Relaxed structures from a DFT study of Hg on Ga's site in Ga2O3 (C2/m)

They can include metastable forms and reference structures, such as a clean host or a free molecule. Learned potentials proposed many of the starting structures, and made any amorphous part.

A periodic cell (Ga67HgO102, charge +1, net moment 2 μB), relaxed in HSE06:
170
Lattice="-3.3664 -4.563 -11.2802 -1.3865 -12.168 5.6401 -10.8923 6.084 -5.6401" pbc="T T T"
Ga -13.561 1.517 -15.256
O -13.095 -4.567 -13.488
O -13.112 -1.521 -13.485
O -13.091 1.525 -13.484
Ga -10.201 -3.051 -12.939
Ga -10.2 -0.017 -12.941
O -9.212 -4.57 -12.65
O -9.21 -1.533 -12.648
Ga -13.442 -6.084 -12.33
Ga -13.431 -3.046 -12.332
Ga -13.427 0.003 -12.328
O -11.544 -6.092 -11.643
O -5.409 -4.569 -11.643
O -11.548 -3.042 -11.647
O -11.545 -0.003 -11.645
O -13.607 -7.609 -10.92
O -7.459 -6.087 -10.935
O -13.603 -4.562 -10.927
O -7.462 -3.051 -10.916
O -13.599 -1.52 -10.922
Ga -11.721 -4.548 -10.252
Ga -11.722 -10.663 -10.247
Ga -11.725 -7.605 -10.238
Ga -5.568 -6.083 -10.241
Ga -5.568 -3.05 -10.232
Ga -11.713 -1.517 -10.234
Ga -11.72 1.518 -10.23
O -3.658 -6.087 -9.908
O -9.808 -4.546 -9.92
O -9.801 -1.517 -9.91
O -9.804 1.513 -9.915
O -9.797 -7.607 -9.85
Ga -8.824 -9.149 -9.686
Ga -8.824 -6.064 -9.689
Ga -8.809 -3.032 -9.623
Ga -8.813 -0.002 -9.613
O -12.051 -12.175 -9.074
O -12.075 -9.144 -9.103
O -5.924 -7.606 -9.081
O -12.078 -6.067 -9.104
O -5.909 -4.568 -9.076
O -12.056 -3.036 -9.077
O -5.909 -1.53 -9.072
O -12.056 0.002 -9.075
O -12.03 3.048 -9.077
O -8.268 -9.285 -7.915
O -8.271 -5.925 -7.916
O -8.35 -12.206 -7.846
O -8.351 -3.004 -7.846
O -8.346 0.019 -7.844
Ga -5.451 -13.691 -7.299
Ga -5.455 -10.655 -7.3
Ga -11.668 -9.18 -7.328
Ga -5.379 -7.605 -7.341
Ga -11.67 -6.031 -7.329
Ga -5.457 -4.56 -7.3
Ga -11.596 -3.025 -7.302
Ga -5.457 -1.523 -7.297
Ga -11.595 0.008 -7.3
Ga -11.591 3.045 -7.297
O -10.749 -7.605 -7.092
O -4.463 -12.171 -7.012
O -10.604 -10.649 -7.02
O -4.453 -9.14 -7.012
O -4.451 -6.071 -7.011
O -10.609 -4.559 -7.022
O -4.468 -3.042 -7.008
O -10.604 -1.51 -7.011
O -10.602 1.526 -7.011
O -10.599 4.564 -7.021
Ga -8.684 -13.726 -6.683
Ga -8.694 -10.742 -6.656
Hg -8.709 -7.605 -6.669
Ga -8.7 -4.469 -6.658
Ga -2.562 -3.042 -6.683
Ga -8.691 -1.485 -6.683
Ga -8.691 1.529 -6.674
O -6.794 -13.698 -5.999
O -6.789 -10.662 -5.99
O -12.952 -9.137 -5.996
O -6.697 -7.605 -5.974
O -12.953 -6.072 -5.995
O -6.792 -4.55 -5.992
O -6.799 -1.514 -6
O -6.799 1.523 -5.994
O -8.85 -12.19 -5.268
O -2.71 -4.563 -5.278
O -8.855 -3.02 -5.271
O -2.71 -1.521 -5.275
O -8.853 0.008 -5.275
O -8.849 3.043 -5.274
O -8.834 -9.246 -5.217
O -8.837 -5.963 -5.219
Ga -6.942 -12.19 -4.585
Ga -13.1 -7.603 -4.598
Ga -6.948 -3.022 -4.593
Ga -6.96 0.005 -4.588
Ga -6.959 3.037 -4.588
Ga -6.917 -9.17 -4.542
Ga -6.921 -6.045 -4.546
O -5.042 -15.215 -4.266
O -5.033 -12.175 -4.263
O -5.022 -9.134 -4.261
O -11.155 -7.602 -4.319
O -5.027 -6.085 -4.264
O -11.194 -4.547 -4.275
O -5.04 -3.04 -4.264
O -11.189 -1.514 -4.27
O -5.047 -0.001 -4.267
O -11.187 1.525 -4.266
Ga -4.051 -13.698 -3.974
Ga -4.036 -10.661 -3.975
Ga -4.035 -7.608 -3.978
Ga -4.045 -4.557 -3.982
Ga -10.204 -3.029 -3.972
Ga -4.055 -1.517 -3.984
Ga -10.199 0.004 -3.978
Ga -10.192 3.041 -3.982
Ga -10.23 -9.138 -3.944
Ga -10.233 -6.064 -3.944
O -7.292 -7.606 -3.45
O -7.284 -10.672 -3.416
O -7.284 -4.539 -3.421
O -7.297 -1.517 -3.435
O -7.301 1.52 -3.43
O -3.588 -13.692 -2.199
O -3.589 -10.653 -2.199
O -9.735 -9.119 -2.193
O -3.592 -7.609 -2.203
O -9.734 -6.081 -2.194
O -3.589 -4.565 -2.21
O -9.735 -3.043 -2.204
O -3.586 -1.526 -2.213
O -3.587 1.504 -2.209
Ga -6.842 -7.604 -1.661
Ga -6.84 -1.523 -1.664
Ga -6.835 -10.652 -1.637
Ga -6.834 -4.555 -1.646
O -5.851 -12.174 -1.362
O -5.851 -9.124 -1.379
O -5.85 -6.083 -1.381
O -11.988 -4.564 -1.373
O -5.847 -3.037 -1.344
Ga -3.931 -6.089 -1.056
Ga -3.924 -3.044 -1.064
Ga -3.929 -0.01 -1.056
Ga -3.947 -12.171 -1.04
Ga -3.935 -9.127 -1.046
Ga -10.079 -7.602 -1.031
Ga -10.078 -4.557 -1.038
O -2.046 -9.122 -0.363
O -8.185 -7.606 -0.366
O -2.046 -6.08 -0.364
O -8.179 -4.559 -0.358
O -2.043 -3.042 -0.363
O -4.096 -4.563 0.344
O -4.104 -10.643 0.365
O -4.1 -7.603 0.362
O -10.243 -6.092 0.36
Ga -2.21 -7.604 1.046
Ga -2.204 -4.568 1.038
Ga -2.22 -10.637 1.051
O -6.434 -9.133 1.369
O -6.441 -6.103 1.358
Ga -5.446 -10.651 1.661
Ga -5.441 -7.619 1.657
O -2.523 -12.171 2.203
O -2.55 -9.122 2.207
O -2.546 -6.083 2.204
Ga -2.086 -12.167 3.983

A periodic cell (Ga67HgO102, net moment 1 μB), relaxed in HSE06:
170
Lattice="-3.3664 -4.563 -11.2802 -1.3865 -12.168 5.6401 -10.8923 6.084 -5.6401" pbc="T T T"
Ga -13.559 1.513 -15.259
O -13.097 -4.568 -13.49
O -13.117 -1.523 -13.485
O -13.094 1.52 -13.485
Ga -10.207 -3.054 -12.936
Ga -10.208 -0.019 -12.935
O -9.208 -4.569 -12.666
O -9.22 -1.536 -12.645
Ga -13.436 -6.089 -12.335
Ga -13.444 -3.047 -12.332
Ga -13.441 0 -12.327
O -11.545 -6.091 -11.653
O -5.399 -4.564 -11.654
O -11.563 -3.036 -11.654
O -11.56 -0.008 -11.645
O -13.59 -7.61 -10.928
O -7.452 -6.079 -10.949
O -13.609 -4.559 -10.928
O -7.459 -3.055 -10.913
O -13.615 -1.52 -10.92
Ga -11.727 -4.542 -10.255
Ga -11.717 -10.662 -10.246
Ga -11.702 -7.599 -10.239
Ga -5.568 -6.082 -10.239
Ga -5.549 -3.043 -10.242
Ga -11.726 -1.513 -10.234
Ga -11.73 1.516 -10.226
O -9.826 -4.522 -9.965
O -3.651 -6.092 -9.917
O -9.816 -1.511 -9.913
O -9.831 1.502 -9.894
O -9.778 -7.582 -9.847
Ga -8.82 -9.139 -9.662
Ga -8.803 -6.018 -9.666
Ga -8.816 -3.025 -9.627
Ga -8.817 -0.002 -9.613
O -12.053 -12.175 -9.071
O -12.069 -9.141 -9.107
O -5.917 -7.607 -9.079
O -12.081 -6.062 -9.111
O -5.847 -4.553 -9.096
O -12.071 -3.03 -9.078
O -5.886 -1.535 -9.071
O -12.08 0.002 -9.071
O -12.042 3.049 -9.074
O -8.189 -5.773 -7.988
O -8.278 -9.316 -7.907
O -8.351 -2.95 -7.858
O -8.363 -12.201 -7.825
O -8.35 0.031 -7.842
Ga -5.444 -13.694 -7.299
Ga -5.458 -10.661 -7.295
Ga -11.666 -9.176 -7.326
Ga -5.407 -7.608 -7.323
Ga -11.66 -6.029 -7.335
Ga -5.466 -4.563 -7.309
Ga -11.597 -3.02 -7.306
Ga -5.449 -1.526 -7.295
Ga -11.604 0.013 -7.302
Ga -11.592 3.047 -7.298
O -10.764 -7.604 -7.089
O -4.454 -12.176 -7.019
O -10.621 -10.654 -7.007
O -4.46 -9.141 -7.018
O -4.46 -6.075 -7.015
O -10.611 -4.55 -7.034
O -4.463 -3.047 -7.007
O -10.613 -1.501 -7.011
O -10.609 1.526 -7.005
O -10.598 4.564 -7.02
Ga -8.688 -13.719 -6.67
Hg -8.705 -7.589 -6.733
Ga -8.673 -4.474 -6.72
Ga -2.562 -3.046 -6.681
Ga -8.694 -1.475 -6.681
Ga -8.691 1.533 -6.671
Ga -8.701 -10.719 -6.616
O -6.783 -13.707 -5.999
O -6.772 -10.695 -5.98
O -12.957 -9.142 -5.993
O -6.705 -7.616 -5.961
O -12.948 -6.068 -5.998
O -6.775 -4.525 -5.986
O -6.791 -1.5 -6
O -6.792 1.523 -5.986
O -8.849 -12.228 -5.256
O -2.719 -4.565 -5.276
O -8.85 -3.013 -5.287
O -2.702 -1.521 -5.274
O -8.853 0.011 -5.273
O -8.847 3.039 -5.268
O -8.829 -5.953 -5.232
O -8.819 -9.374 -5.137
Ga -6.931 -12.192 -4.58
Ga -13.086 -7.609 -4.598
Ga -6.943 -6.058 -4.565
Ga -6.948 -3.028 -4.603
Ga -6.954 0.004 -4.588
Ga -6.957 3.037 -4.584
Ga -6.963 -9.181 -4.538
O -5.017 -15.21 -4.278
O -5.015 -12.185 -4.265
O -5.042 -9.135 -4.256
O -11.148 -7.618 -4.309
O -5.041 -6.083 -4.259
O -11.189 -4.557 -4.277
O -5.037 -3.032 -4.261
O -11.185 -1.523 -4.274
O -5.041 0.005 -4.262
O -11.187 1.519 -4.268
Ga -4.026 -13.699 -3.976
Ga -4.048 -10.655 -3.975
Ga -4.058 -7.611 -3.977
Ga -10.209 -6.076 -3.967
Ga -4.058 -4.558 -3.979
Ga -10.192 -3.041 -3.989
Ga -4.048 -1.513 -3.984
Ga -10.202 -0.003 -3.979
Ga -10.194 3.036 -3.981
Ga -10.209 -9.163 -3.95
O -7.233 -10.7 -3.389
O -7.304 -7.608 -3.437
O -7.281 -4.541 -3.424
O -7.295 -1.519 -3.438
O -7.302 1.518 -3.429
O -3.576 -13.696 -2.198
O -3.594 -10.651 -2.197
O -9.744 -9.122 -2.182
O -3.602 -7.607 -2.2
O -9.733 -6.083 -2.202
O -3.597 -4.562 -2.207
O -9.73 -3.046 -2.216
O -3.58 -1.523 -2.216
O -3.586 1.511 -2.203
Ga -6.841 -7.607 -1.658
Ga -6.828 -4.557 -1.654
Ga -6.835 -1.523 -1.667
Ga -6.816 -10.662 -1.617
O -5.848 -9.123 -1.359
O -5.849 -6.085 -1.377
O -11.978 -4.566 -1.38
O -5.836 -12.186 -1.341
O -5.845 -3.038 -1.348
Ga -3.925 -3.038 -1.057
Ga -3.925 -0.008 -1.054
Ga -3.935 -12.174 -1.038
Ga -3.935 -9.125 -1.04
Ga -10.076 -7.601 -1.038
Ga -3.935 -6.086 -1.048
Ga -10.067 -4.558 -1.047
O -2.046 -9.119 -0.364
O -8.184 -7.608 -0.363
O -2.051 -6.08 -0.363
O -8.172 -4.558 -0.363
O -2.041 -3.043 -0.362
O -4.099 -10.64 0.371
O -4.1 -7.601 0.374
O -10.237 -6.094 0.358
O -4.097 -4.562 0.351
Ga -2.211 -10.641 1.049
Ga -2.208 -7.607 1.048
Ga -2.208 -4.568 1.045
O -6.432 -9.125 1.379
O -6.441 -6.096 1.352
Ga -5.441 -10.643 1.668
Ga -5.441 -7.606 1.678
O -2.52 -12.174 2.199
O -2.546 -9.126 2.208
O -2.533 -6.089 2.205
Ga -2.078 -12.167 3.977

A periodic cell (Ga67HgO102, charge -1), relaxed in HSE06:
170
Lattice="-3.3664 -4.563 -11.2802 -1.3865 -12.168 5.6401 -10.8923 6.084 -5.6401" pbc="T T T"
Ga -13.554 1.517 -15.258
O -13.093 -4.573 -13.494
O -13.11 -1.524 -13.487
O -13.089 1.525 -13.484
Ga -10.213 -3.058 -12.942
Ga -10.211 -0.017 -12.943
O -9.211 -4.57 -12.665
O -9.232 -1.541 -12.644
Ga -13.438 -6.092 -12.334
Ga -13.448 -3.05 -12.336
Ga -13.443 0.002 -12.327
O -11.543 -6.096 -11.656
O -11.567 -3.041 -11.657
O -5.4 -4.562 -11.648
O -11.561 -0.011 -11.647
O -13.592 -7.61 -10.928
O -7.451 -6.081 -10.939
O -13.609 -4.563 -10.931
O -7.465 -3.056 -10.904
O -13.619 -1.521 -10.922
Ga -11.728 -10.67 -10.252
Ga -11.73 -4.546 -10.256
Ga -11.702 -7.608 -10.231
Ga -5.565 -6.083 -10.221
Ga -5.547 -3.035 -10.242
Ga -11.727 -1.513 -10.24
Ga -11.729 1.524 -10.228
O -9.829 -4.529 -9.97
O -3.646 -6.088 -9.915
O -9.815 -1.514 -9.913
O -9.825 1.512 -9.904
O -9.773 -7.606 -9.833
Ga -8.81 -9.181 -9.663
Ga -8.811 -6.03 -9.667
Ga -8.82 -3.032 -9.61
Ga -8.819 0.002 -9.624
O -12.07 -12.186 -9.076
O -12.089 -9.154 -9.118
O -5.9 -7.604 -9.055
O -12.09 -6.06 -9.12
O -5.841 -4.544 -9.095
O -12.07 -3.03 -9.083
O -5.889 -1.523 -9.074
O -12.074 0.004 -9.078
O -12.051 3.052 -9.068
O -8.177 -9.46 -7.993
O -8.177 -5.753 -7.998
O -8.371 -12.242 -7.83
O -8.368 -2.969 -7.842
O -8.357 0.023 -7.849
Ga -5.449 -13.693 -7.297
Ga -5.463 -10.659 -7.303
Ga -11.693 -9.171 -7.328
Ga -5.416 -7.606 -7.274
Ga -11.692 -6.042 -7.33
Ga -5.463 -4.556 -7.306
Ga -11.599 -3.028 -7.308
Ga -5.451 -1.517 -7.299
Ga -11.605 0.01 -7.307
Ga -11.594 3.046 -7.295
O -4.455 -12.177 -7.018
O -10.63 -10.651 -7.03
O -4.452 -9.148 -7.027
O -10.872 -7.606 -7.04
O -4.449 -6.064 -7.026
O -10.629 -4.561 -7.037
O -4.461 -3.035 -7.013
O -10.617 -1.505 -7.017
O -10.611 1.524 -7.012
O -10.603 4.563 -7.011
Hg -8.692 -7.606 -6.908
Ga -8.698 -13.723 -6.662
Ga -8.69 -10.706 -6.665
Ga -8.69 -4.506 -6.673
Ga -2.567 -3.044 -6.672
Ga -8.698 -1.486 -6.68
Ga -8.694 1.532 -6.688
O -6.785 -13.713 -5.996
O -6.761 -10.709 -5.982
O -12.98 -9.159 -5.978
O -12.977 -6.048 -5.977
O -6.763 -4.506 -5.989
O -6.79 -1.494 -6.003
O -6.795 1.523 -6.001
O -6.613 -7.608 -5.871
O -8.852 -12.221 -5.266
O -2.726 -4.569 -5.274
O -8.849 -2.994 -5.28
O -2.709 -1.515 -5.27
O -8.855 0.011 -5.279
O -8.852 3.034 -5.279
O -8.816 -9.337 -5.197
O -8.816 -5.876 -5.201
Ga -6.936 -12.17 -4.588
Ga -6.958 -9.131 -4.585
Ga -13.08 -7.603 -4.595
Ga -6.962 -6.083 -4.588
Ga -6.944 -3.039 -4.601
Ga -6.955 -0.001 -4.599
Ga -6.966 3.034 -4.596
O -5.015 -15.207 -4.272
O -5.015 -12.185 -4.256
O -11.157 -7.605 -4.277
O -11.203 -4.554 -4.265
O -5.03 -3.024 -4.26
O -11.177 -1.529 -4.282
O -5.043 0.005 -4.261
O -11.179 1.521 -4.276
O -5.032 -9.145 -4.228
O -5.04 -6.072 -4.231
Ga -4.022 -13.696 -3.969
Ga -4.043 -10.657 -3.969
Ga -10.188 -9.147 -3.99
Ga -4.07 -7.606 -3.981
Ga -10.185 -6.065 -3.99
Ga -4.061 -4.554 -3.973
Ga -10.192 -3.048 -3.989
Ga -4.045 -1.509 -3.975
Ga -10.203 -0.005 -3.983
Ga -10.191 3.038 -3.983
O -7.246 -10.671 -3.411
O -7.332 -7.606 -3.413
O -7.25 -4.536 -3.42
O -7.289 -1.52 -3.441
O -7.304 1.512 -3.437
O -3.575 -13.691 -2.19
O -3.588 -10.652 -2.189
O -9.754 -9.127 -2.204
O -3.597 -7.605 -2.202
O -9.745 -6.079 -2.205
O -3.584 -4.554 -2.205
O -9.732 -3.047 -2.215
O -3.582 -1.522 -2.206
O -3.597 1.504 -2.196
Ga -6.839 -7.601 -1.656
Ga -6.82 -4.557 -1.654
Ga -6.835 -1.527 -1.669
Ga -6.824 -10.646 -1.643
O -5.848 -9.118 -1.351
O -5.841 -6.084 -1.369
O -11.983 -4.564 -1.373
O -5.843 -12.171 -1.349
O -5.84 -3.034 -1.335
Ga -10.078 -7.604 -1.062
Ga -3.927 -6.083 -1.052
Ga -10.068 -4.562 -1.051
Ga -3.946 -12.167 -1.026
Ga -3.938 -9.12 -1.039
Ga -3.92 -3.04 -1.047
Ga -3.926 -0.01 -1.043
O -2.049 -9.114 -0.364
O -8.194 -7.615 -0.37
O -2.047 -6.081 -0.37
O -8.172 -4.557 -0.369
O -2.037 -3.039 -0.351
O -4.088 -4.561 0.342
O -4.112 -10.628 0.379
O -4.1 -7.599 0.378
O -10.242 -6.097 0.351
Ga -2.2 -7.613 1.039
Ga -2.218 -10.644 1.057
Ga -2.207 -4.564 1.061
O -6.462 -6.119 1.32
O -6.444 -9.129 1.377
Ga -5.451 -10.64 1.673
Ga -5.447 -7.612 1.678
O -2.541 -12.174 2.21
O -2.548 -9.126 2.21
O -2.483 -6.103 2.188
Ga -2.079 -12.167 3.981

A periodic cell (Ga67HgO102, charge +1, net moment 2 μB), relaxed in DD-r2SCAN (26.5% exact exchange):
170
Lattice="-3.3153 -4.5262 -11.2031 -1.3831 -12.0698 5.6015 -10.7797 6.0349 -5.6015" pbc="T T T"
Ga -13.402 1.505 -15.151
O -12.94 -4.529 -13.396
O -12.957 -1.508 -13.394
O -12.935 1.514 -13.392
Ga -10.088 -3.025 -12.85
Ga -10.086 -0.016 -12.853
O -9.101 -4.532 -12.565
O -9.099 -1.519 -12.563
Ga -13.293 -6.034 -12.245
Ga -13.282 -3.021 -12.247
Ga -13.277 0.004 -12.243
O -11.413 -6.042 -11.559
O -5.335 -4.531 -11.559
O -11.417 -3.017 -11.563
O -11.413 -0.002 -11.562
O -7.372 -6.038 -10.864
O -13.46 -4.524 -10.856
O -13.455 -1.507 -10.851
O -13.463 -7.546 -10.849
O -7.376 -3.027 -10.844
Ga -11.596 -10.577 -10.178
Ga -11.6 -7.543 -10.167
Ga -5.5 -6.034 -10.171
Ga -11.595 -4.511 -10.182
Ga -5.499 -3.025 -10.162
Ga -11.587 -1.504 -10.164
Ga -11.594 1.506 -10.16
O -9.691 -7.545 -9.778
O -3.609 -6.038 -9.837
O -9.702 -4.509 -9.848
O -9.694 -1.506 -9.838
O -9.697 1.5 -9.844
Ga -8.722 -9.075 -9.625
Ga -8.722 -6.015 -9.627
Ga -8.703 -3.007 -9.555
Ga -8.709 -0.003 -9.545
O -11.93 -12.076 -9.011
O -11.956 -9.07 -9.042
O -5.864 -7.544 -9.018
O -11.959 -6.016 -9.043
O -5.847 -4.531 -9.013
O -11.935 -3.012 -9.014
O -5.846 -1.519 -9.009
O -11.935 0.002 -9.012
O -11.908 3.024 -9.014
O -8.166 -9.212 -7.864
O -8.17 -5.875 -7.866
O -8.252 -12.105 -7.791
O -8.252 -2.982 -7.791
O -8.246 0.018 -7.789
Ga -5.396 -10.569 -7.251
Ga -11.554 -9.105 -7.28
Ga -5.32 -7.543 -7.291
Ga -11.556 -5.981 -7.281
Ga -5.399 -4.522 -7.25
Ga -11.48 -3.001 -7.252
Ga -11.478 0.008 -7.25
Ga -5.393 -13.58 -7.249
Ga -5.398 -1.51 -7.247
Ga -11.474 3.021 -7.247
O -10.637 -7.543 -7.052
O -4.407 -12.072 -6.967
O -10.49 -10.56 -6.976
O -4.398 -9.066 -6.968
O -4.395 -6.02 -6.966
O -10.495 -4.524 -6.977
O -4.411 -3.017 -6.963
O -10.49 -1.498 -6.965
O -10.488 1.513 -6.966
O -10.485 4.528 -6.976
Ga -8.589 -13.614 -6.636
Ga -8.601 -10.656 -6.604
Hg -8.616 -7.543 -6.632
Ga -8.607 -4.431 -6.606
Ga -2.525 -3.017 -6.635
Ga -8.597 -1.473 -6.635
Ga -8.595 1.517 -6.628
O -6.717 -13.588 -5.954
O -6.723 -1.501 -5.955
O -6.713 -10.577 -5.945
O -12.817 -9.062 -5.95
O -6.625 -7.543 -5.935
O -12.819 -6.022 -5.95
O -6.716 -4.512 -5.948
O -6.722 1.512 -5.949
O -8.76 -12.094 -5.234
O -8.744 -9.174 -5.188
O -8.748 -5.911 -5.189
O -2.678 -4.526 -5.245
O -8.765 -2.992 -5.236
O -2.678 -1.508 -5.242
O -8.763 0.009 -5.241
O -8.759 3.019 -5.242
Ga -6.871 -12.092 -4.553
Ga -12.968 -7.541 -4.567
Ga -6.876 -2.996 -4.56
Ga -6.888 0.007 -4.557
Ga -6.888 3.014 -4.557
Ga -6.85 -9.097 -4.513
Ga -6.854 -5.994 -4.516
O -11.042 -7.54 -4.29
O -4.989 -15.092 -4.234
O -4.981 -12.077 -4.23
O -4.973 -9.059 -4.231
O -4.977 -6.036 -4.233
O -11.083 -4.508 -4.242
O -4.987 -3.014 -4.232
O -11.079 -1.499 -4.237
O -4.995 0 -4.235
O -11.077 1.514 -4.233
Ga -3.988 -7.547 -3.952
Ga -3.998 -4.521 -3.955
Ga -4.005 -1.504 -3.956
Ga -10.083 3.018 -3.955
Ga -4.001 -13.587 -3.946
Ga -3.988 -10.573 -3.948
Ga -10.119 -9.065 -3.92
Ga -10.122 -6.013 -3.92
Ga -10.097 -3.003 -3.943
Ga -10.092 0.006 -3.95
O -7.217 -10.587 -3.391
O -7.228 -7.544 -3.429
O -7.217 -4.5 -3.397
O -7.23 -1.503 -3.41
O -7.234 1.509 -3.406
O -3.542 -13.581 -2.184
O -3.544 -10.567 -2.184
O -9.631 -9.046 -2.18
O -3.548 -7.547 -2.19
O -9.63 -6.031 -2.181
O -3.545 -4.528 -2.196
O -9.631 -3.018 -2.188
O -3.54 -1.512 -2.198
O -3.542 1.493 -2.193
Ga -6.78 -7.542 -1.652
Ga -6.778 -1.509 -1.652
Ga -6.773 -10.566 -1.626
Ga -6.772 -4.517 -1.636
O -5.791 -12.076 -1.355
O -5.792 -9.05 -1.373
O -5.792 -6.034 -1.375
O -11.871 -4.527 -1.367
O -5.787 -3.011 -1.336
Ga -3.883 -3.019 -1.058
Ga -3.907 -12.072 -1.031
Ga -3.896 -9.053 -1.038
Ga -9.981 -7.54 -1.026
Ga -3.891 -6.04 -1.05
Ga -9.98 -4.52 -1.031
Ga -3.888 -0.009 -1.048
O -2.024 -9.048 -0.357
O -8.105 -7.544 -0.361
O -2.024 -6.031 -0.358
O -8.099 -4.521 -0.352
O -2.021 -3.017 -0.357
O -4.061 -4.526 0.337
O -4.069 -10.556 0.359
O -4.065 -7.541 0.355
O -10.15 -6.042 0.353
Ga -2.203 -10.551 1.044
Ga -2.193 -7.542 1.039
Ga -2.188 -4.531 1.031
O -6.378 -9.058 1.363
O -6.386 -6.054 1.352
Ga -5.388 -7.556 1.648
Ga -5.393 -10.563 1.65
O -2.512 -12.072 2.188
O -2.539 -9.047 2.193
O -2.536 -6.033 2.189
Ga -2.078 -12.069 3.956

A periodic cell (Ga67HgO102, net moment 1 μB), relaxed in DD-r2SCAN (26.5% exact exchange):
170
Lattice="-3.3153 -4.5262 -11.2031 -1.3831 -12.0698 5.6015 -10.7797 6.0349 -5.6015" pbc="T T T"
Ga -13.402 1.501 -15.155
O -12.944 -4.53 -13.399
O -12.964 -1.509 -13.394
O -12.941 1.509 -13.394
Ga -10.095 -3.028 -12.848
Ga -10.096 -0.018 -12.848
O -9.099 -4.531 -12.581
O -9.11 -1.523 -12.561
Ga -13.289 -6.039 -12.251
Ga -13.296 -3.021 -12.248
Ga -13.295 0.001 -12.243
O -11.415 -6.04 -11.57
O -5.327 -4.527 -11.573
O -11.434 -3.01 -11.571
O -11.431 -0.006 -11.562
O -13.447 -7.547 -10.858
O -7.367 -6.03 -10.877
O -13.467 -4.521 -10.858
O -13.473 -1.507 -10.85
O -7.374 -3.03 -10.843
Ga -11.593 -10.575 -10.178
Ga -11.578 -7.536 -10.169
Ga -5.502 -6.032 -10.17
Ga -11.603 -4.504 -10.186
Ga -5.481 -3.017 -10.174
Ga -11.601 -1.501 -10.166
Ga -11.606 1.504 -10.158
O -9.721 -4.484 -9.894
O -9.673 -7.519 -9.776
O -3.604 -6.043 -9.848
O -9.71 -1.499 -9.842
O -9.726 1.489 -9.824
Ga -8.719 -9.064 -9.598
Ga -8.7 -5.969 -9.6
Ga -8.711 -3 -9.56
Ga -8.714 -0.002 -9.547
O -11.933 -12.075 -9.009
O -11.951 -9.066 -9.046
O -5.858 -7.545 -9.016
O -11.964 -6.011 -9.049
O -5.783 -4.514 -9.036
O -11.952 -3.005 -9.016
O -5.824 -1.522 -9.01
O -11.961 0.002 -9.01
O -11.922 3.025 -9.012
O -8.183 -9.24 -7.853
O -8.089 -5.719 -7.936
O -8.265 -12.102 -7.773
O -8.251 -2.924 -7.804
O -8.252 0.032 -7.789
Ga -5.387 -13.582 -7.251
Ga -11.555 -9.103 -7.278
Ga -5.351 -7.546 -7.273
Ga -11.547 -5.978 -7.287
Ga -5.411 -4.526 -7.261
Ga -11.481 -2.995 -7.257
Ga -11.488 0.014 -7.254
Ga -5.401 -10.574 -7.247
Ga -5.394 -1.514 -7.246
Ga -11.477 3.023 -7.249
O -4.4 -12.076 -6.975
O -10.509 -10.567 -6.963
O -4.406 -9.067 -6.974
O -10.656 -7.543 -7.047
O -4.407 -6.025 -6.97
O -10.498 -4.513 -6.99
O -4.41 -3.022 -6.962
O -10.5 -1.488 -6.966
O -10.496 1.515 -6.96
O -10.485 4.527 -6.976
Hg -8.616 -7.528 -6.691
Ga -8.58 -4.436 -6.672
Ga -8.594 -13.608 -6.625
Ga -8.609 -10.634 -6.57
Ga -2.529 -3.02 -6.635
Ga -8.601 -1.462 -6.635
Ga -8.598 1.522 -6.626
O -6.708 -13.596 -5.956
O -12.816 -6.018 -5.953
O -6.717 -1.487 -5.954
O -6.698 -10.608 -5.937
O -12.825 -9.069 -5.949
O -6.635 -7.556 -5.92
O -6.7 -4.487 -5.941
O -6.717 1.512 -5.942
O -8.762 -2.986 -5.254
O -8.76 -12.13 -5.223
O -8.743 -5.904 -5.205
O -2.69 -4.528 -5.244
O -2.673 -1.508 -5.242
O -8.765 0.013 -5.24
O -8.759 3.016 -5.237
O -8.732 -9.302 -5.104
Ga -12.958 -7.547 -4.569
Ga -6.879 -3.002 -4.571
Ga -6.885 0.006 -4.557
Ga -6.888 3.014 -4.554
Ga -6.861 -12.093 -4.55
Ga -6.892 -9.106 -4.509
Ga -6.875 -6.007 -4.537
O -11.039 -7.555 -4.28
O -4.965 -15.086 -4.248
O -4.963 -12.087 -4.234
O -4.991 -9.061 -4.225
O -4.991 -6.034 -4.229
O -11.08 -4.519 -4.245
O -4.987 -3.006 -4.228
O -11.076 -1.51 -4.243
O -4.99 0.007 -4.23
O -11.079 1.508 -4.236
Ga -4.01 -7.548 -3.95
Ga -4.011 -4.52 -3.952
Ga -10.086 -3.015 -3.961
Ga -4 -1.5 -3.957
Ga -10.096 -0.001 -3.952
Ga -10.088 3.012 -3.954
Ga -3.977 -13.588 -3.948
Ga -4.001 -10.568 -3.949
Ga -10.106 -9.088 -3.923
Ga -10.103 -6.026 -3.942
O -7.167 -10.614 -3.366
O -7.24 -7.545 -3.416
O -7.217 -4.503 -3.401
O -7.231 -1.505 -3.414
O -7.237 1.508 -3.405
O -3.532 -13.585 -2.183
O -3.551 -10.565 -2.183
O -9.642 -9.047 -2.169
O -3.559 -7.545 -2.187
O -9.631 -6.033 -2.189
O -3.554 -4.525 -2.193
O -9.628 -3.02 -2.201
O -3.537 -1.51 -2.201
O -3.543 1.5 -2.189
Ga -6.774 -1.51 -1.656
Ga -6.756 -10.575 -1.607
Ga -6.781 -7.545 -1.65
Ga -6.768 -4.52 -1.644
O -5.791 -9.048 -1.354
O -5.792 -6.036 -1.371
O -11.862 -4.528 -1.375
O -5.779 -12.088 -1.334
O -5.787 -3.013 -1.341
Ga -3.886 -3.013 -1.05
Ga -3.898 -12.075 -1.03
Ga -3.897 -9.051 -1.033
Ga -9.98 -7.539 -1.032
Ga -3.897 -6.036 -1.042
Ga -9.971 -4.521 -1.04
Ga -3.886 -0.007 -1.047
O -2.026 -9.045 -0.359
O -8.106 -7.546 -0.358
O -2.03 -6.03 -0.358
O -8.093 -4.52 -0.357
O -2.021 -3.019 -0.356
O -10.145 -6.044 0.35
O -4.064 -4.525 0.345
O -4.067 -10.553 0.364
O -4.067 -7.539 0.366
Ga -2.196 -10.555 1.041
Ga -2.192 -7.544 1.039
Ga -2.193 -4.531 1.037
O -6.387 -6.046 1.346
O -6.378 -9.05 1.371
Ga -5.39 -10.555 1.656
Ga -5.39 -7.544 1.665
O -2.511 -12.075 2.183
O -2.536 -9.052 2.192
O -2.524 -6.04 2.189
Ga -2.072 -12.068 3.948
